Relaxed crystal structures

Ba2H (P-4m2), relaxed in r2SCAN+rVV10:
{"group": "P-4m2", "cell": {"a": 4.561, "c": 5.933}, "sites": [["Ba", "2g", 0, 0.5, 0.2207], ["H", "1a", 0, 0, 0]]}

Ta2H (C222), relaxed in r2SCAN+rVV10:
{"group": "C222", "cell": {"a": 4.736, "b": 3.41, "c": 4.751}, "sites": [["Ta", "4k", 0.25, 0.25, 0.264], ["H", "2a", 0, 0, 0]]}

Pt2H (P-4m2), relaxed in r2SCAN+rVV10:
{"group": "P-4m2", "cell": {"a": 2.782, "c": 4.423}, "sites": [["Pt", "2g", 0, 0.5, 0.2716], ["H", "1a", 0, 0, 0]]}

Pt2H (R3m), relaxed in r2SCAN+rVV10:
{"group": "R3m", "cell": {"a": 2.742, "c": 15.901}, "sites": [["Pt", "3a", 0, 0, 0], ["Pt", "3a", 0, 0, 0.5153], ["H", "3a", 0, 0, 0.1074]]}

Pt2H (P-6m2), relaxed in r2SCAN+rVV10:
{"group": "P-6m2", "cell": {"a": 2.695, "c": 11.622}, "sites": [["Pt", "1a", 0, 0, 0], ["Pt", "2g", 0, 0, 0.2903], ["Pt", "1d", "1/3", "2/3", 0.5], ["H", "2g", 0, 0, 0.1488]]}

Ac2H (R3m), relaxed in r2SCAN+rVV10:
{"group": "R3m", "cell": {"a": 4.129, "c": 20.128}, "sites": [["Ac", "3a", 0, 0, 0], ["Ac", "3a", 0, 0, 0.4944], ["H", "3a", 0, 0, 0.1237]]}

Hf2H (P3m1), relaxed in rev-vdW-DF2:
{"group": "P3m1", "cell": {"a": 3.187, "c": 5.351}, "sites": [["Hf", "1a", 0, 0, 0], ["Hf", "1b", "1/3", "2/3", 0.5335], ["H", "1a", 0, 0, 0.3749]]}

Ra2H (P3m1), relaxed in r2SCAN+rVV10:
{"group": "P3m1", "cell": {"a": 4.666, "c": 7.175}, "sites": [["Ra", "1a", 0, 0, 0], ["Ra", "1b", "1/3", "2/3", 0.4696], ["H", "1a", 0, 0, 0.3922]]}

Ta2H (Cm), relaxed in rev-vdW-DF2:
{"group": "Cm", "cell": {"a": 4.798, "b": 3.333, "c": 4.822, "beta": 89.59}, "sites": [["Ta", "2a", 0, 0, 0], ["Ta", "2a", 0.5053, 0, 0.5217], ["H", "2a", 0.1405, 0, 0.3703]]}

Pt2H (Cm), no spin, relaxed in r2SCAN+rVV10:
{"group": "Cm", "cell": {"a": 4.707, "b": 2.697, "c": 11.329, "beta": 95.42}, "sites": [["Pt", "2a", 0, 0, 0], ["Pt", "2a", 0.5547, 0, 0.2682], ["Pt", "2a", 0.2156, 0, 0.4857], ["Pt", "2a", 0.2834, 0, 0.784], ["H", "2a", 0.0292, 0, 0.1502], ["H", "2a", 0.2432, 0, 0.6348]]}

Pt2H (Cm), no spin, relaxed in r2SCAN+rVV10:
{"group": "Cm", "cell": {"a": 4.707, "b": 2.705, "c": 11.488, "beta": 102.01}, "sites": [["Pt", "2a", 0, 0, 0], ["Pt", "2a", 0.6384, 0, 0.2697], ["Pt", "2a", 0.7899, 0, 0.5692], ["Pt", "2a", 0.2513, 0, 0.7848], ["H", "2a", 0.0726, 0, 0.148], ["H", "2a", 0.7118, 0, 0.4208]]}

Pt2H (Cm), relaxed in r2SCAN+rVV10:
{"group": "Cm", "cell": {"a": 4.707, "b": 2.705, "c": 11.488, "beta": 102.02}, "sites": [["Pt", "2a", 0, 0, 0], ["Pt", "2a", 0.6384, 0, 0.2697], ["Pt", "2a", 0.79, 0, 0.5693], ["Pt", "2a", 0.2508, 0, 0.7848], ["H", "2a", 0.0725, 0, 0.1479], ["H", "2a", 0.7116, 0, 0.4208]]}
